Relaxed crystal structures

VO (Cm), relaxed in r2SCAN+U:
{"group": "Cm", "cell": {"a": 5.025, "b": 3.074, "c": 23.418, "beta": 90.53}, "sites": [["V", "2a", 0, 0, 0], ["V", "2a", 0.0034, 0, 0.1114], ["V", "2a", 0.0081, 0, 0.2231], ["V", "2a", 0.0129, 0, 0.3348], ["V", "2a", 0.0173, 0, 0.4463], ["V", "2a", 0.3302, 0, 0.5564], ["V", "2a", 0.3344, 0, 0.6679], ["V", "2a", 0.3379, 0, 0.7792], ["V", "2a", 0.669, 0, 0.8896], ["O", "2a", 0.0042, 0, 0.8345], ["O", "2a", 0.3337, 0, 0.9447], ["O", "2a", 0.3487, 0, 0.1672], ["O", "2a", 0.3581, 0, 0.3906], ["O", "2a", 0.658, 0, 0.0556], ["O", "2a", 0.6676, 0, 0.2789], ["O", "2a", 0.6737, 0, 0.5013], ["O", "2a", 0.6799, 0, 0.7237], ["O", "2a", 0.9893, 0, 0.6121]]}

VO (P-6m2), relaxed in r2SCAN+U:
{"group": "P-6m2", "cell": {"a": 2.971, "c": 26.336}, "sites": [["V", "2g", 0, 0, 0.0517], ["V", "2g", 0, 0, 0.1511], ["V", "2g", 0, 0, 0.2505], ["V", "2h", "1/3", "2/3", 0.3493], ["V", "2h", "1/3", "2/3", 0.4483], ["O", "1c", "1/3", "2/3", 0], ["O", "2i", "2/3", "1/3", 0.1013], ["O", "2h", "1/3", "2/3", 0.2009], ["O", "2i", "2/3", "1/3", 0.2999], ["O", "2g", 0, 0, 0.3988], ["O", "1f", "2/3", "1/3", 0.5]]}

VO (Amm2), relaxed in r2SCAN+U:
{"group": "Amm2", "cell": {"a": 15.604, "b": 3.092, "c": 4.979}, "sites": [["V", "4c", 0.0839, 0, 0], ["V", "4c", 0.2513, 0, 0.0006], ["V", "4c", 0.4165, 0, 0.6956], ["O", "2a", 0, 0, 0.3448], ["O", "4c", 0.1677, 0, 0.6554], ["O", "4c", 0.3339, 0, 0.3481], ["O", "2b", 0.5, 0, 0.0407]]}
